Relaxed point defects in BiGa2S4 (P4/nnc)

Each is one defect in a periodic cell, named by the atoms that it adds and removes. Nearby atoms may have rearranged, and its site needn't be the most stable one. Unless it was free, the lattice is the bulk crystal's, which may come from another functional.

Bi in place of one Ga atom (Bi9Ga15S32, charge -2), relaxed in r2SCAN:
56
Lattice="7.5939 7.5939 0 -7.5939 7.5939 0 0 0 12.1129" pbc="T T T"
Ga 1.781 13.197 0.018
Ga 1.949 5.998 0.132
Ga -1.851 9.372 0.074
Bi 1.871 1.952 1.437
S -3.08 3.134 1.388
S 0.708 4.596 1.519
S -4.611 6.926 1.504
S 6.917 8.264 1.472
Bi 1.892 9.488 1.522
S -3.152 10.688 1.491
S 0.596 12.045 1.623
S 3.306 6.948 1.711
S -0.697 8.347 1.762
Ga 5.665 9.512 2.926
Ga 1.955 5.713 3.066
Ga -1.975 9.603 3.132
Ga 1.855 13.293 3.068
S 4.462 8.279 4.418
S -0.735 3.1 4.468
S 3.171 4.379 4.476
S 3.114 12.073 4.546
Bi 1.834 1.938 4.606
S 0.751 6.893 4.596
S -3.209 8.312 4.58
S 0.673 14.484 4.612
Bi 1.917 9.458 4.695
S -0.739 10.727 4.689
Ga 5.696 9.387 5.967
Ga 2.016 5.602 6.055
Ga -1.994 9.477 6.127
Ga 1.889 13.226 6.118
S 3.385 6.928 7.237
S 0.664 4.298 7.296
Bi -1.964 5.463 7.389
Bi -1.962 13.16 7.442
S 6.922 8.14 7.452
S 4.477 10.563 7.525
S -0.795 8.188 7.598
S 0.725 11.907 7.568
S -4.494 6.773 7.681
S -3.228 10.617 7.675
Ga 5.753 9.338 8.999
Bi 1.17 6.301 9.195
Ga -1.975 9.385 9.17
Ga 1.86 13.08 9.157
Bi -1.545 5.47 10.447
S -0.543 2.897 10.485
S 4.477 8.227 10.519
S 2.837 4.722 10.591
Bi 5.55 5.632 10.597
S -0.79 10.693 10.625
S 0.57 14.381 10.574
S -3.002 8.071 10.7
S 2.913 11.861 10.718
S 0.981 7.82 11.376
Ga 5.711 9.438 12.024

Bi in place of one Ga atom (Bi9Ga15S32, charge -4), loosely relaxed in r2SCAN:
56
Lattice="7.5939 7.5939 0 -7.5939 7.5939 0 0 0 12.1129" pbc="T T T"
Ga -2.074 9.525 0.032
Ga 1.76 13.107 0.017
Ga -1.831 1.914 0.058
Bi 1.852 8.741 1.215
Bi 1.788 1.94 1.51
S -4.568 6.787 1.49
S 4.478 10.692 1.49
S -3.276 10.862 1.487
S -0.673 0.686 1.625
S -1.056 8.284 1.627
S 0.503 12.029 1.566
S 3.545 6.795 1.765
S 0.578 4.285 1.888
Ga 2.092 5.569 2.941
Ga -2.118 9.648 3.038
Ga 1.799 13.19 2.993
Ga -1.925 2.004 3.057
Bi 1.826 9.339 4.422
S 0.779 6.788 4.478
S -0.751 10.716 4.519
S 3.086 11.984 4.48
S -0.719 3.164 4.644
S 3.172 4.315 4.582
S -3.243 8.317 4.558
S 4.48 8.356 4.565
S 0.703 14.427 4.619
Bi 1.818 1.855 4.668
Ga 2.014 5.658 6.023
Ga -1.983 9.533 6.034
Ga -1.928 1.927 6.125
Ga 1.975 13.168 6.072
S 3.419 6.966 7.252
S -0.744 8.336 7.51
Bi -1.741 13.262 7.46
S -0.605 0.699 7.568
S -4.432 6.742 7.638
S -3.108 10.769 7.577
S 0.747 11.93 7.556
S -3.015 3.151 7.711
S 0.855 4.695 7.721
Bi -1.71 5.726 7.664
Ga 2.239 6.134 9.041
Ga -1.92 9.508 9.094
Ga -1.751 1.898 9.154
Ga 1.924 13.099 9.161
S 1.356 7.958 9.904
S 3.309 4.616 10.311
S -6.808 6.898 10.565
S -3.201 8.302 10.562
S 4.641 8.252 10.623
Bi -1.943 13.24 10.634
S -0.595 3.137 10.679
S -0.75 10.669 10.662
S 2.747 11.677 10.68
Bi -1.969 5.732 10.786
Bi 0.855 6.201 11.815

Bi in place of one Ga atom (Bi9Ga15S32, charge +1, atomic moments summing to 0.7 μB), loosely relaxed in r2SCAN:
56
Lattice="7.5939 7.5939 0 -7.5939 7.5939 0 0 0 12.1129" pbc="T T T"
Ga 5.697 9.47 0.017
Bi 1.846 9.479 1.426
S -4.482 6.896 1.516
S 6.863 8.189 1.535
S -0.736 8.289 1.485
S 4.442 10.643 1.529
S -3.211 10.701 1.47
S 0.705 12.03 1.484
S 3.042 6.818 1.608
Bi -5.78 9.356 1.562
S 0.36 4.299 1.952
Ga 5.65 9.423 3.049
Ga -1.952 9.519 2.993
Ga 1.901 13.248 3.025
Ga 1.801 5.646 3.137
S -0.715 3.052 4.548
S -3.14 8.288 4.52
S -0.693 10.723 4.482
S 3.118 12.034 4.532
S 0.667 14.462 4.53
S 3.083 4.435 4.574
S 0.61 6.931 4.577
S 4.429 8.236 4.568
Bi 1.863 9.483 4.602
Bi -5.723 9.425 4.696
Ga 1.888 5.715 6.039
Ga -1.884 9.505 6.009
Ga 1.897 13.253 6.041
Ga 5.642 9.469 6.078
Bi -1.91 5.711 7.437
S -4.483 6.916 7.528
S 3.14 7.008 7.46
S -0.685 8.275 7.534
S -3.082 10.733 7.522
Bi -1.847 13.309 7.46
S -0.653 0.691 7.557
S -3.098 3.128 7.606
S 0.659 4.516 7.551
S 0.675 12.065 7.578
Ga 1.923 5.817 8.935
Ga -1.894 9.504 9.042
Ga -1.84 1.913 9.09
Ga -5.682 5.715 9.056
S 3.306 4.421 10.149
S 0.675 6.995 10.458
S -3.149 8.286 10.535
S -4.454 4.479 10.56
Bi -1.981 5.741 10.583
S -6.875 6.929 10.591
S 4.524 8.263 10.573
S -0.688 10.697 10.583
Bi -1.814 13.315 10.62
S -0.668 3.144 10.652
Bi 1.764 5.301 12.07
Ga -5.674 5.675 12.092
Ga -1.954 9.502 12.079

Bi in place of one Ga atom (Bi9Ga15S32, charge +3, atomic moments summing to 0.7 μB), loosely relaxed in r2SCAN:
56
Lattice="7.5939 7.5939 0 -7.5939 7.5939 0 0 0 12.1129" pbc="T T T"
S 6.892 8.199 1.449
S -0.721 8.323 1.431
Bi 1.838 9.46 1.402
S 0.692 12.135 1.436
S -4.374 6.899 1.532
Bi -5.628 9.409 1.534
S -3.183 10.746 1.492
S 4.459 10.656 1.487
S 3.01 6.874 1.559
S 0.417 4.274 1.917
Ga -5.682 5.737 3.035
Ga 5.601 9.398 3.016
Ga -1.905 9.516 2.997
Ga 1.82 5.651 3.124
S -0.655 10.769 4.437
S -0.71 2.979 4.498
S 3.145 4.443 4.511
S 4.404 8.19 4.498
S -3.097 8.316 4.536
S 3.053 12.058 4.545
S 0.643 14.531 4.487
S 0.647 6.919 4.586
Bi 1.864 9.493 4.559
Bi -5.683 9.449 4.663
Ga 1.944 5.659 6.002
Ga 5.639 9.372 6.027
Ga -1.84 9.588 5.98
Ga 1.777 13.278 6.029
Bi -1.937 5.716 7.39
S 3.274 6.949 7.401
S -3.095 10.881 7.449
S 0.697 4.526 7.541
S 6.899 8.084 7.487
S 0.492 12.073 7.532
S -3.021 3.053 7.603
S -4.56 6.832 7.576
S -0.75 8.349 7.564
Bi 5.57 5.667 8.203
Ga 1.974 5.826 8.906
Ga -1.712 1.829 9.039
Ga -1.972 9.619 9.03
Ga 1.827 13.149 9.038
S 3.471 4.642 10.236
S 0.666 7.066 10.35
Bi -1.959 5.787 10.511
S -3.155 8.352 10.524
S 3.148 12.036 10.546
S -0.636 3.169 10.575
S 4.734 8.07 10.61
S -0.808 10.932 10.591
S 0.675 14.478 10.653
Bi -1.473 13.555 11.906
Bi 1.707 5.382 12.001
Ga -1.866 1.977 12.074
Ga -5.521 5.698 12.097
Ga -1.946 9.562 12.051

Bi in place of one Ga atom (Bi9Ga15S32, charge -1, atomic moments summing to 0.7 μB), loosely relaxed in r2SCAN:
56
Lattice="7.5939 7.5939 0 -7.5939 7.5939 0 0 0 12.1129" pbc="T T T"
Ga 1.895 13.232 0.01
Ga 1.936 5.863 0.135
Ga -1.903 9.429 0.093
S 4.442 10.677 1.427
Bi 1.863 1.904 1.453
S 0.697 4.504 1.533
S -4.534 6.911 1.535
S 6.894 8.248 1.468
Bi 1.849 9.418 1.507
S -3.178 10.725 1.518
S 0.678 12.026 1.544
S 3.261 6.907 1.671
S -0.757 8.337 1.745
Ga 5.643 9.471 2.943
Ga 1.932 5.674 3.056
Ga -1.989 9.616 3.138
Ga 1.879 13.262 3.05
S -0.748 3.083 4.458
S 3.157 4.365 4.478
S 4.451 8.251 4.46
S 3.108 12.039 4.548
Bi 1.821 1.898 4.618
S 0.714 6.873 4.561
S -3.192 8.319 4.602
Bi 1.904 9.439 4.635
S 0.659 14.456 4.574
S -0.719 10.739 4.67
Ga 1.962 5.574 6.007
Ga 5.677 9.424 5.986
Ga -1.954 9.488 6.128
Ga 1.887 13.232 6.085
S 0.633 4.258 7.276
S 3.303 6.899 7.268
Bi -1.953 5.535 7.391
S 6.898 8.192 7.493
S 4.454 10.619 7.528
Bi -1.901 13.181 7.458
S -4.484 6.844 7.601
S -0.743 8.205 7.616
S 0.724 11.967 7.6
S -3.164 10.653 7.68
Ga 5.712 9.408 9.023
Bi 1.341 6.189 9.123
Ga 1.919 13.188 9.116
Ga -1.926 9.422 9.172
S -0.639 2.997 10.531
S 4.465 8.223 10.531
S 2.928 4.653 10.599
Bi -1.659 5.622 10.574
Bi 5.642 5.659 10.65
S 3.126 12.016 10.639
S 0.641 14.411 10.59
S -3.067 8.161 10.682
S -0.732 10.683 10.662
S 0.734 7.543 11.352
Ga 5.676 9.451 12.052

Bi in place of one Ga atom (Bi9Ga15S32, charge -3, atomic moments summing to 0.7 μB), loosely relaxed in r2SCAN:
56
Lattice="7.5939 7.5939 0 -7.5939 7.5939 0 0 0 12.1129" pbc="T T T"
Ga -1.883 9.398 0.043
Ga 2.093 5.933 0.104
Bi 1.878 1.956 1.433
S 4.49 10.695 1.398
S 0.751 4.579 1.49
S -4.57 6.911 1.509
S 6.907 8.252 1.476
Bi 1.87 9.457 1.489
S -3.156 10.693 1.505
S 0.614 12.057 1.592
S -0.728 8.34 1.724
S 3.322 6.95 1.763
Ga 5.646 9.482 2.935
Ga 1.942 5.706 3.071
Ga -1.982 9.596 3.116
Ga 1.859 13.29 3.052
S -0.766 3.1 4.45
S 3.153 4.378 4.486
S 4.439 8.289 4.455
S 3.099 12.054 4.533
Bi 1.816 1.946 4.576
S 0.732 6.874 4.605
S -3.234 8.347 4.579
S -0.759 10.781 4.627
S 0.678 14.48 4.598
Bi 1.873 9.455 4.715
Ga 5.678 9.416 5.988
Ga 1.984 5.577 6.091
Ga -2.041 9.584 6.103
Ga 1.895 13.228 6.112
S 0.654 4.196 7.263
S 3.34 6.92 7.266
Bi -1.886 5.508 7.405
S 6.911 8.164 7.465
S -0.812 8.311 7.505
S 4.478 10.59 7.54
Bi -2.001 13.185 7.492
S 0.737 11.922 7.564
S -4.47 6.776 7.653
S -3.284 10.682 7.682
Ga 5.74 9.354 9.017
Ga -1.977 9.425 9.123
Ga 1.891 13.09 9.148
Bi 1.039 6.209 9.219
S -0.568 2.902 10.522
Bi -1.628 5.483 10.471
S 4.46 8.221 10.518
S -0.76 10.679 10.613
S 0.701 14.459 10.563
Bi 5.57 5.617 10.67
S -3.047 8.137 10.657
S 2.876 11.803 10.705
S 3.122 4.561 10.76
S 1.064 7.733 11.384
Ga 5.687 9.415 12.025
Ga 1.824 13.213 12.105

Bi in place of one Ga atom (Bi9Ga15S32, charge -5, atomic moments summing to 0.6 μB), loosely relaxed in r2SCAN:
56
Lattice="7.5939 7.5939 0 -7.5939 7.5939 0 0 0 12.1129" pbc="T T T"
Ga -2.118 9.503 0.012
Ga 1.753 13.1 0.028
Ga -1.836 1.942 0.086
Bi 1.817 8.618 1.328
Bi 1.786 2.002 1.521
S -3.033 3.205 1.505
S -4.568 6.791 1.479
S -3.255 10.894 1.471
S -1.158 8.227 1.572
S 0.49 12.05 1.584
S -0.67 0.714 1.651
S 3.621 6.754 1.749
S 0.581 4.336 1.882
Ga 2.123 5.608 2.926
Ga -2.096 9.646 3
Ga 1.807 13.205 2.992
Ga -1.922 2.052 3.067
S -4.465 4.469 4.505
S 0.855 6.84 4.481
S -3.244 8.327 4.531
Bi 1.914 9.441 4.54
S -0.759 10.706 4.511
S 3.164 4.31 4.579
S 4.492 8.385 4.578
S 0.684 14.431 4.618
Bi 1.827 1.865 4.705
S -0.705 3.176 4.674
Ga 1.998 5.644 6.017
Ga -1.994 9.539 6.011
Ga -1.914 1.922 6.146
Ga 1.972 13.199 6.077
S 3.44 6.909 7.25
S -0.775 8.328 7.488
Bi -1.736 13.239 7.452
S -0.613 0.681 7.59
Bi -1.725 5.723 7.645
S -3.123 10.765 7.559
S 0.777 11.926 7.552
S -3.023 3.122 7.731
S 0.841 4.645 7.703
S -4.436 6.76 7.653
Ga 2.237 6.061 9.028
Ga -1.945 9.502 9.078
Ga -1.77 1.868 9.182
Ga 1.927 13.094 9.175
S 1.348 7.902 9.793
S 3.314 4.552 10.304
S -3.236 8.289 10.524
S -6.789 6.908 10.57
Bi -1.942 13.231 10.634
S -0.605 3.131 10.668
S 4.62 8.255 10.677
S -0.76 10.632 10.653
S 2.725 11.659 10.688
Bi -2.019 5.726 10.765
Bi 0.833 6.209 11.728

Bi in place of one S atom (Bi9Ga16S31, charge +1, atomic moments summing to 1.4 μB), relaxed in r2SCAN:
56
Lattice="7.5939 7.5939 0 -7.5939 7.5939 0 0 0 12.1129" pbc="T T T"
Ga -5.699 5.725 0.014
Ga -1.895 9.507 0.003
Ga 5.674 9.481 0.016
Bi 1.902 1.929 1.406
Bi 1.875 9.531 1.437
S -0.665 0.711 1.524
S -3.12 3.139 1.509
S 0.69 4.497 1.497
S -4.477 6.951 1.509
S 3.087 6.963 1.491
S -0.674 8.304 1.525
S -3.122 10.742 1.494
S 0.666 12.111 1.523
Ga -1.901 1.935 3.021
Ga -5.696 5.736 3.023
Ga 1.907 5.724 3.013
Ga -1.909 9.531 3.016
S -4.48 4.486 4.516
S 3.196 4.525 4.484
S -3.146 8.283 4.501
S 4.447 8.278 4.487
Bi 1.931 1.931 4.575
S -0.7 3.118 4.586
S 0.709 6.917 4.571
S -6.877 6.964 4.564
Bi 1.883 9.509 4.591
S -0.698 10.711 4.56
Ga 2.018 5.751 6.048
Ga -1.932 9.47 6.042
Ga 5.619 9.465 6.038
Ga 1.909 13.27 6.038
Bi -1.963 5.645 7.541
S 3.213 7.045 7.53
Bi -1.866 13.276 7.509
Bi 0.9 3.698 7.641
S -4.415 6.86 7.582
S -0.751 8.22 7.563
S 6.833 8.24 7.576
S -3.148 10.687 7.575
S 4.391 10.677 7.568
S 0.698 12.069 7.57
Ga 2.022 5.891 9.071
Ga 5.579 9.447 9.092
Ga -1.927 9.462 9.089
Ga 1.902 13.256 9.106
S -0.743 3.104 10.552
S -4.469 4.478 10.628
S 3.147 4.554 10.567
S -6.894 6.932 10.58
S 0.671 6.957 10.56
S 4.45 8.229 10.642
S -3.132 8.268 10.624
S -0.686 10.697 10.57
Bi -1.934 5.693 10.672
Bi -1.848 13.273 10.667
Ga 1.879 5.739 12.092

Bi in place of one S atom (Bi9Ga16S31, charge +3), loosely relaxed in r2SCAN:
56
Lattice="7.5939 7.5939 0 -7.5939 7.5939 0 0 0 12.1129" pbc="T T T"
Ga 1.849 5.721 0.046
Ga -1.939 9.475 0.037
Ga 5.588 9.539 0.014
Ga 1.874 13.31 0.058
Bi -5.734 9.442 0.716
S -0.632 0.799 1.464
S 0.768 4.336 1.497
S 3.07 6.942 1.539
S -0.771 8.222 1.542
Bi 1.793 9.443 1.491
S -3.297 10.606 1.501
S 4.383 10.727 1.503
S 0.601 12.118 1.509
S -4.617 7.065 1.567
Ga -1.887 2.019 3.009
Ga -2.021 9.412 3.043
Ga 1.972 5.627 3.062
Ga 1.723 13.354 3.069
S 3.341 4.448 4.439
Bi 1.916 2.006 4.511
S 4.494 8.319 4.469
S -0.729 10.634 4.503
S 2.987 12.044 4.488
S -0.706 3.238 4.551
S -3.227 8.229 4.605
Bi 1.855 9.385 4.62
S 0.734 6.691 4.663
S -6.96 7 4.655
Ga -1.984 1.997 5.981
Ga -1.901 9.426 6.012
Ga 1.859 13.251 6.036
Ga 1.995 5.361 6.127
S 3.162 6.979 7.414
Bi 1.829 2.816 7.521
Bi -2.043 5.725 7.516
Bi 5.796 5.839 7.498
S 4.339 10.741 7.525
S -3.077 10.79 7.543
S -0.724 0.818 7.555
S -4.396 6.866 7.562
S -0.761 8.264 7.613
S 0.679 12.112 7.637
Ga 5.537 9.55 9.041
Ga -5.673 5.713 9.127
Ga -1.945 9.474 9.128
Ga 2.514 6.65 9.493
S 3.151 4.703 10.507
S 4.403 8.226 10.533
S -0.812 3.138 10.556
S -6.864 6.993 10.613
S -3.225 8.304 10.613
S -0.724 10.695 10.62
S -4.45 4.525 10.651
Bi -1.981 5.721 10.678
S 0.691 7.094 10.71
Bi -1.8 13.264 10.7

Bi in place of one S atom (Bi9Ga16S31, charge +5), loosely relaxed in r2SCAN:
56
Lattice="7.5939 7.5939 0 -7.5939 7.5939 0 0 0 12.1129" pbc="T T T"
Ga -1.989 9.461 0.039
Ga 1.874 13.199 0.034
Ga 1.819 5.659 0.091
Ga 5.57 9.503 0.056
Bi -5.757 9.254 0.559
Bi 1.766 9.389 1.443
S -0.663 0.663 1.461
S 0.682 4.258 1.502
S -4.609 6.991 1.527
S -0.791 8.214 1.531
S -3.409 10.543 1.496
S 0.575 12.053 1.497
S 4.377 10.633 1.598
S 2.996 6.856 1.655
Ga -2.074 9.376 2.998
Ga 5.71 9.456 3.008
Ga 1.728 13.278 3.015
Ga 1.699 5.585 3.059
Bi -5.703 9.158 4.2
Bi 1.646 9.665 4.54
S -0.877 10.71 4.468
S 3.045 12.079 4.458
S -0.699 3.017 4.582
S -3.19 8.132 4.586
S 4.38 8.261 4.623
S 3.213 4.569 4.677
S 0.745 6.911 4.683
S 0.631 14.514 4.669
Ga 2.796 6.655 5.569
Ga -1.949 9.42 6.028
Ga 5.63 9.49 6.117
Ga 1.959 13.21 6.089
Bi 1.943 3.338 6.694
S -3.16 10.743 7.532
Bi -1.977 5.725 7.596
S -4.351 6.846 7.588
S 3.35 7.298 7.628
S -0.778 8.315 7.632
S 4.432 10.749 7.597
S 0.717 12.094 7.65
Bi -1.692 13.452 7.636
S -0.634 0.77 7.654
Ga 5.591 9.517 9.12
Ga -5.618 5.684 9.155
Ga -2.043 9.428 9.155
Ga 2.467 6.669 9.566
S 3.133 4.714 10.518
S -0.779 3.108 10.649
S -6.836 6.949 10.639
S 4.396 8.222 10.597
S -0.803 10.677 10.615
S -4.432 4.433 10.657
Bi -1.979 5.676 10.731
S -3.288 8.252 10.653
S 0.66 7.086 10.783
Bi -1.832 13.248 10.778

Bi in place of one S atom (Bi9Ga16S31, charge -1), loosely relaxed in r2SCAN:
56
Lattice="7.5939 7.5939 0 -7.5939 7.5939 0 0 0 12.1129" pbc="T T T"
Ga 1.944 5.754 0.016
Ga 5.632 9.46 0.026
Bi 1.897 1.938 1.405
S 0.717 4.521 1.517
S -4.475 6.96 1.51
S 3.143 6.999 1.519
S -0.676 8.282 1.521
S 6.903 8.28 1.521
Bi 1.878 9.528 1.454
S -3.108 10.7 1.483
S 4.446 10.715 1.529
S 0.693 12.121 1.493
Ga -5.701 5.746 3.024
Ga 1.96 5.739 3.017
Ga -1.914 9.496 3.015
Ga 5.661 9.473 3.027
S 3.25 4.503 4.421
S -0.73 3.09 4.537
S 0.752 6.943 4.523
S -6.925 6.987 4.507
S -3.143 8.279 4.516
S 4.431 8.256 4.523
S -0.692 10.693 4.537
Bi 1.935 1.97 4.567
S -4.52 4.53 4.553
Bi 1.879 9.508 4.606
Ga 1.948 5.609 6.035
Ga -5.728 5.793 6.068
Ga -1.892 9.445 6.052
Ga 5.622 9.467 6.055
Bi -1.779 5.553 7.494
Bi 5.659 5.68 7.534
S -4.606 7.096 7.535
S -0.642 8.237 7.539
Bi 0.724 3.832 7.624
S 3.149 6.899 7.581
S 6.802 8.228 7.591
S -3.094 10.669 7.572
S 4.382 10.677 7.57
S 0.685 12.124 7.581
Ga -5.695 5.825 9.044
Ga 1.941 5.65 9.12
Ga -1.853 9.445 9.057
Ga 5.567 9.449 9.1
S -4.473 4.56 10.549
S -0.771 3.061 10.61
Bi -1.856 5.69 10.643
S 0.722 6.944 10.625
S -6.904 6.987 10.608
S -3.079 8.246 10.576
S 4.411 8.222 10.641
S -0.665 10.698 10.577
S 3.23 4.519 10.709
Bi -1.868 13.286 10.672
Ga -5.676 5.748 12.087
Ga -1.882 9.479 12.09

Bi in place of one S atom (Bi9Ga16S31, charge +2, atomic moments summing to 0.7 μB), loosely relaxed in r2SCAN:
56
Lattice="7.5939 7.5939 0 -7.5939 7.5939 0 0 0 12.1129" pbc="T T T"
Ga -5.682 5.716 0.025
Ga 1.823 5.753 0.045
Ga -1.943 9.497 0.023
Ga 5.595 9.535 0.003
Bi 1.855 1.903 1.285
S 6.846 8.292 1.441
S 0.635 4.473 1.486
S -4.503 6.943 1.536
S -0.773 8.251 1.544
Bi 1.79 9.438 1.493
S -3.186 10.727 1.482
S 4.373 10.71 1.497
S 0.63 12.102 1.474
S 3.047 6.941 1.574
Ga -1.992 9.512 3.02
Ga 5.647 9.507 2.982
Ga 1.828 13.3 3.014
Ga 1.856 5.653 3.066
S 3.226 4.422 4.424
Bi 1.867 1.955 4.518
S -0.736 3.172 4.488
S -3.206 8.275 4.547
S 4.45 8.271 4.497
S -0.719 10.683 4.534
S 3.027 11.99 4.49
Bi 1.839 9.388 4.626
S 0.66 14.511 4.581
S 0.682 6.709 4.719
Ga -1.93 9.455 6
Ga 5.604 9.562 5.963
Ga 1.871 13.215 6.006
Ga 1.959 5.357 6.155
S 3.184 6.968 7.404
S -0.706 0.827 7.537
Bi -2.032 5.731 7.486
Bi 5.803 5.828 7.484
S -4.397 6.846 7.529
S 4.35 10.746 7.496
S -0.769 8.276 7.574
S -3.078 10.811 7.574
S 0.691 12.075 7.604
Bi 1.82 2.926 7.711
Ga 5.541 9.559 9.017
Ga -5.665 5.674 9.1
Ga -1.917 9.471 9.124
Ga 2.566 6.696 9.511
S -0.827 3.133 10.538
S 3.152 4.741 10.534
S 4.403 8.225 10.495
S -4.413 4.507 10.612
S -6.85 6.949 10.569
S -3.194 8.307 10.593
S -0.692 10.7 10.602
Bi -1.966 5.742 10.655
S 0.712 7.153 10.686
Bi -1.754 13.262 10.705

Bi in place of one S atom (Bi9Ga16S31, charge +4, atomic moments summing to 0.7 μB), loosely relaxed in r2SCAN:
56
Lattice="7.5939 7.5939 0 -7.5939 7.5939 0 0 0 12.1129" pbc="T T T"
Ga 5.597 9.547 0.034
Ga 1.875 13.282 0.048
Ga 1.84 5.702 0.061
Ga -1.953 9.481 0.05
Bi -5.739 9.39 0.606
S -0.612 0.788 1.464
S 0.754 4.285 1.484
S -4.621 7.062 1.548
S -0.755 8.24 1.54
Bi 1.81 9.439 1.465
S -3.346 10.582 1.515
S 4.406 10.725 1.535
S 0.6 12.096 1.503
S 3.042 6.907 1.591
Ga -1.863 2.002 3.028
Ga -2.028 9.402 3.036
Ga 1.719 13.345 3.042
Ga 1.89 5.579 3.055
Bi -5.695 9.445 4.398
S 3.272 4.441 4.52
S 4.483 8.325 4.478
S -0.76 10.654 4.5
S 2.999 12.055 4.468
S -0.648 3.182 4.596
S 0.683 6.749 4.632
S -3.204 8.19 4.603
Bi 1.85 9.472 4.59
S -6.958 6.987 4.659
Ga 2.112 5.697 6.021
Ga -1.904 9.417 6.014
Ga 5.613 9.559 6.005
Ga 1.883 13.239 6.042
Bi 1.863 2.853 7.299
Bi -2.04 5.73 7.546
Bi 5.837 5.843 7.537
S 3.166 7.101 7.457
S 4.367 10.738 7.537
S -3.106 10.756 7.548
S -0.687 0.804 7.579
S -4.41 6.872 7.567
S -0.763 8.273 7.624
S 0.671 12.117 7.637
Ga -5.658 5.701 9.141
Ga -1.968 9.449 9.146
Ga 5.551 9.542 9.056
Ga 2.514 6.71 9.548
S 3.132 4.722 10.495
S 4.403 8.232 10.548
S -0.797 3.126 10.568
S -6.854 6.981 10.615
S -3.236 8.287 10.638
S -0.749 10.695 10.621
S -4.441 4.495 10.653
Bi -1.983 5.719 10.7
Bi -1.814 13.255 10.736
S 0.681 7.105 10.753

Ga in place of one Bi atom (Bi7Ga17S32, charge -1, atomic moments summing to 0.7 μB), loosely relaxed in r2SCAN:
56
Lattice="7.5939 7.5939 0 -7.5939 7.5939 0 0 0 12.1129" pbc="T T T"
Ga -1.84 1.898 0.011
Ga 1.899 5.637 0.008
Ga -5.689 5.753 0.004
Ga -1.954 9.497 0.011
Bi 1.899 9.498 1.395
S -0.586 0.735 1.503
S 0.736 4.391 1.506
S 3.098 6.913 1.501
S -4.529 7.009 1.497
S -0.683 8.299 1.508
S -3.2 10.669 1.501
S 4.486 10.694 1.506
S 0.703 12.082 1.503
Ga 1.899 1.906 1.768
Ga -1.853 1.881 2.999
Ga -5.675 5.747 2.997
Ga 1.882 5.662 3
Ga -1.939 9.52 2.999
S -0.684 3.113 4.55
S -4.478 4.478 4.509
S 3.113 4.488 4.549
S 0.687 6.923 4.517
S -3.112 8.286 4.545
S 4.476 8.276 4.51
S -0.675 10.713 4.514
Bi 1.902 1.904 4.641
S -6.903 6.915 4.551
Bi 1.903 9.498 4.582
Ga 1.904 5.718 6.041
Ga -1.876 9.491 6.036
Ga 5.675 9.494 6.036
Ga 1.897 13.267 6.038
Bi -1.898 5.69 7.516
Bi -1.899 13.283 7.511
S 0.683 4.508 7.567
S -4.473 6.88 7.565
S 3.13 6.926 7.566
S -0.669 8.26 7.558
S 6.882 8.268 7.56
S -3.085 10.706 7.568
S 4.465 10.713 7.563
S 0.675 12.053 7.561
Ga 1.911 5.712 9.08
Ga -1.88 9.474 9.08
Ga 5.679 9.492 9.078
Ga 1.892 13.267 9.077
S -0.684 3.128 10.562
S -4.474 4.498 10.607
S 3.134 4.478 10.565
Bi -1.893 5.69 10.645
S 0.682 6.888 10.608
S -3.108 8.254 10.571
S 4.506 8.268 10.613
S -0.701 10.705 10.606
S 0.666 14.5 10.56
Bi -1.893 13.283 10.652

Ga in place of one S atom (Bi8Ga17S31, charge +3), loosely relaxed in r2SCAN:
56
Lattice="7.5939 7.5939 0 -7.5939 7.5939 0 0 0 12.1129" pbc="T T T"
Ga -5.665 5.687 0.015
Ga 1.727 5.686 0.025
Ga -1.993 9.455 0.023
Ga 5.602 9.498 0.027
Bi 1.815 1.821 1.424
S 6.795 8.164 1.443
Bi 1.736 9.417 1.408
S 0.533 4.417 1.474
S -4.485 6.924 1.526
S 2.988 6.876 1.522
S 4.336 10.607 1.525
S -3.255 10.698 1.471
S 0.637 12.083 1.462
S -0.817 8.236 1.556
Ga 1.753 5.613 2.987
Ga 5.565 9.325 2.977
Ga -2.044 9.506 3.013
Ga 1.852 13.276 2.987
S -0.831 2.999 4.457
S 3.15 4.483 4.462
S -3.237 8.282 4.547
Bi 1.709 9.58 4.533
S -0.815 10.749 4.515
S 3.083 12.028 4.471
S 0.658 14.492 4.547
Bi 1.756 1.835 4.579
S 0.675 6.893 4.598
S 4.308 8.172 4.573
Ga 2.55 6.276 5.64
Ga 5.577 9.437 6.017
Ga -1.98 9.47 6.019
Ga 1.913 13.228 5.995
S -0.659 0.73 7.53
Bi -2.025 5.712 7.461
S -4.39 6.836 7.533
S 3.32 7.169 7.528
S -0.759 8.255 7.532
S 4.394 10.7 7.531
Bi -1.682 13.335 7.529
S -3.082 10.769 7.631
S 0.738 12.031 7.569
Ga 1.995 3.568 8.273
Ga 5.624 9.491 9.01
Ga -1.881 9.445 9.109
Ga 1.959 13.224 9.088
Ga 2.597 6.809 9.614
S 3.1 4.722 10.472
S 4.455 8.16 10.498
S -0.805 3.075 10.572
S -4.405 4.464 10.614
Bi -1.987 5.716 10.618
S -6.85 6.898 10.554
S -3.193 8.268 10.563
S -0.664 10.633 10.636
S 0.676 7.148 10.693
Bi -1.672 13.191 10.703
